Relaxed structures: P4/mmm FeNi(001) on Fm-3m Cu(100)

1 cell of FeNi(001) on 1 of Cu(100), with [010] along [011]; the film is strained by +1.0% and +1.0% in the plane and −1.1% along its normal. The learned potential PET-MAD placed the film on the substrate, for up to three pairs of terminations. DFT then relaxed up to 6 Å on each side of the interface, with the rest of the substrate held and the rest of the film rigid, and the same atoms of each slab alone.

The interface (7 Cu, 4 Fe and 4 Ni atoms), relaxed in r2SCAN+rVV10:
15
Lattice="2.5239 0 0 0 2.5239 0 0 0 38.4" pbc="T T F"
Cu 0 2.523 6.903
Cu 1.261 1.261 8.621
Cu 0.001 0.001 10.399
Cu 1.262 1.262 12.153
Cu 2.522 0.002 13.909
Cu 1.259 1.265 15.663
Cu 2.52 0.004 17.435
Fe 1.257 1.266 19.29
Ni 2.519 0.004 21.01
Fe 1.257 1.266 22.768
Ni 2.518 0.004 24.506
Fe 1.257 1.266 26.254
Ni 2.518 0.004 28.002
Fe 1.257 1.266 29.749
Ni 2.518 0.004 31.497

The strained slab of P4/mmm FeNi(001) alone (4 Fe and 4 Ni atoms), relaxed in r2SCAN+rVV10:
8
Lattice="2.5239 0 0 0 2.5239 0 0 0 25.6" pbc="T T F"
Fe 1.256 1.266 6.704
Ni 2.518 0.004 8.423
Fe 1.256 1.266 10.192
Ni 2.518 0.004 11.926
Fe 1.256 1.266 13.674
Ni 2.518 0.004 15.421
Fe 1.256 1.266 17.169
Ni 2.518 0.004 18.917

The interface (7 Cu, 4 Fe and 4 Ni atoms), relaxed in r2SCAN+rVV10:
15
Lattice="2.5239 0 0 0 2.5239 0 0 0 38.4" pbc="T T F"
Cu 0 2.523 6.965
Cu 1.261 1.261 8.683
Cu 0.001 0.001 10.461
Cu 1.262 1.262 12.215
Cu 0.001 2.523 13.975
Cu 1.261 1.265 15.733
Cu 2.523 0.004 17.488
Ni 1.261 1.265 19.228
Fe 2.523 0.003 20.949
Ni 1.261 1.264 22.697
Fe 2.523 0.002 24.437
Ni 1.261 1.264 26.184
Fe 2.523 0.002 27.932
Ni 1.261 1.264 29.68
Fe 2.523 0.002 31.427

The strained slab of P4/mmm FeNi(001) alone (4 Fe and 4 Ni atoms), relaxed in r2SCAN+rVV10:
8
Lattice="2.5239 0 0 0 2.5239 0 0 0 25.6" pbc="T T F"
Ni 1.26 1.267 6.737
Fe 2.522 0.005 8.428
Ni 1.26 1.267 10.188
Fe 2.522 0.005 11.926
Ni 1.26 1.267 13.674
Fe 2.522 0.005 15.421
Ni 1.26 1.267 17.169
Fe 2.522 0.005 18.917
